Relaxed point defects in HfZr4Ge3 (I4/mcm)

Each is one defect in a periodic cell, named by the atoms that it adds and removes. Nearby atoms may have rearranged, and its site needn't be the most stable one. Unless it was free, the lattice is the bulk crystal's, which may come from another functional.

One Hf vacancy (Ge18Hf5Zr24), relaxed in PBEsol:
47
Lattice="0 10.6336 0 5.3168 -5.3168 8.0334 21.2672 0 16.0669" pbc="T T T"
Zr 2.311 0.84 2.69
Zr 3.04 6.177 2.677
Ge 5.317 5.317 4.021
Hf 5.317 0 4.06
Ge 3.651 1.665 5.449
Zr 6.18 3.009 5.373
Zr 4.454 7.624 5.373
Ge 6.982 8.968 5.449
Ge 5.317 5.317 6.69
Hf 5.317 0 6.988
Zr 6.177 -3.04 8.034
Zr 8.356 -0.86 8.034
Zr 9.793 2.311 8.021
Zr 7.628 4.476 8.021
Ge 8.934 7.017 8.007
Ge 7.042 1.725 8.069
Ge 10.634 0 9.372
Hf 10.634 5.317 9.372
Zr 9.793 -2.311 10.723
Zr 12.911 -0.86 10.71
Zr 11.474 2.311 10.723
Ge 8.934 3.617 10.738
Zr 13.639 4.476 10.723
Ge 12.334 7.017 10.738
Ge 15.95 5.317 12.055
Ge 14.285 -1.665 13.295
Zr 12.941 0.863 13.371
Zr 15.087 3.009 13.371
Zr 13.643 6.18 13.407
Zr 16.814 7.624 13.371
Hf 15.95 0 14.685
Ge 15.95 5.317 14.724
Ge 17.65 -1.7 16.04
Zr 18.956 0.84 16.055
Zr 16.791 3.006 16.055
Ge 19.542 3.591 16.102
Zr 18.228 6.177 16.068
Zr 20.407 8.356 16.068
Ge 21.267 0 17.406
Ge 19.542 -3.591 18.709
Zr 22.127 -2.277 18.744
Zr 20.407 2.277 18.744
Ge 22.993 3.591 18.709
Hf 21.267 5.317 19.79
Ge 22.933 -3.651 21.329
Zr 23.575 -0.863 21.44
Zr 24.276 4.454 21.405

One Zr vacancy (Ge18Hf6Zr23), relaxed in PBEsol:
47
Lattice="0 10.6336 0 5.3168 -5.3168 8.0334 21.2672 0 16.0669" pbc="T T T"
Zr 2.32 0.882 2.666
Zr 3.021 6.185 2.667
Hf 5.326 0.023 4.026
Ge 5.328 5.327 4.03
Ge 3.608 1.708 5.365
Zr 6.172 3.024 5.356
Zr 4.535 7.648 5.45
Hf 5.323 0.016 6.686
Ge 5.361 5.349 6.729
Zr 8.224 -1.012 8.033
Ge 7.057 1.66 8.033
Zr 9.809 2.309 8.033
Zr 7.646 4.409 8.033
Ge 8.921 6.963 8.033
Ge 10.6 -0.015 9.36
Hf 10.652 5.315 9.377
Zr 9.81 -2.311 10.725
Zr 12.941 -0.864 10.686
Zr 11.481 2.294 10.71
Ge 8.929 3.625 10.74
Zr 13.671 4.468 10.698
Ge 12.382 7.014 10.719
Ge 12.399 3.65 13.294
Ge 14.246 -1.691 13.36
Zr 12.954 0.882 13.401
Ge 17.699 1.697 13.381
Zr 15.127 3.006 13.375
Zr 13.655 6.185 13.4
Zr 16.798 7.611 13.391
Hf 15.969 -0.002 14.723
Ge 15.917 5.302 14.741
Ge 17.696 -1.675 16.067
Zr 18.966 0.861 16.067
Zr 16.783 3 16.067
Ge 19.519 3.664 16.067
Zr 18.212 6.207 16.067
Zr 20.446 8.328 16.067
Ge 21.311 0.033 17.372
Hf 21.274 5.333 17.414
Ge 19.559 -3.609 18.736
Zr 22.122 -2.293 18.744
Zr 20.485 2.331 18.65
Ge 23.033 3.65 18.84
Hf 21.277 -5.294 20.074
Ge 21.278 0.01 20.071
Zr 23.574 -0.864 21.448
Zr 24.305 4.468 21.436

One Ge vacancy (Ge17Hf6Zr24), relaxed in PBEsol:
47
Lattice="0 10.6336 0 5.3168 -5.3168 8.0334 21.2672 0 16.0669" pbc="T T T"
Zr 2.288 0.837 2.654
Zr 3.012 6.177 2.688
Ge 5.317 5.317 4.046
Ge 3.609 1.708 5.356
Zr 6.17 3.013 5.369
Zr 4.464 7.621 5.369
Ge 7.025 8.925 5.356
Hf 5.317 0 6.695
Ge 5.317 5.317 6.782
Zr 8.329 -0.86 8.023
Ge 7.023 1.708 8.035
Zr 9.774 2.305 8.023
Ge 8.925 7.023 8.035
Zr 6.154 -3.029 8.057
Zr 7.605 4.48 8.057
Ge 10.634 0 9.372
Hf 10.634 5.317 9.372
Zr 9.774 -2.305 10.722
Zr 12.938 -0.86 10.722
Zr 11.493 2.305 10.722
Ge 8.925 3.611 10.71
Zr 13.663 4.48 10.688
Ge 12.342 7.023 10.71
Hf 10.634 -5.317 12.049
Ge 14.242 -1.708 13.389
Zr 12.938 0.853 13.403
Ge 17.659 1.708 13.389
Zr 15.098 3.013 13.375
Zr 13.646 6.17 13.375
Zr 16.803 7.621 13.375
Hf 15.95 0 14.729
Ge 15.95 5.317 14.699
Ge 17.659 -1.706 16.068
Zr 18.979 0.837 16.09
Zr 16.81 3.012 16.057
Ge 19.561 3.608 16.068
Zr 18.255 6.177 16.057
Zr 20.43 8.346 16.09
Hf 21.267 5.317 17.406
Ge 19.561 -3.608 18.743
Zr 22.104 -2.288 18.721
Zr 20.43 2.288 18.721
Ge 22.973 3.608 18.743
Ge 21.267 0 19.996
Hf 21.267 -5.317 20.083
Zr 23.571 -0.853 21.409
Zr 24.28 4.464 21.436
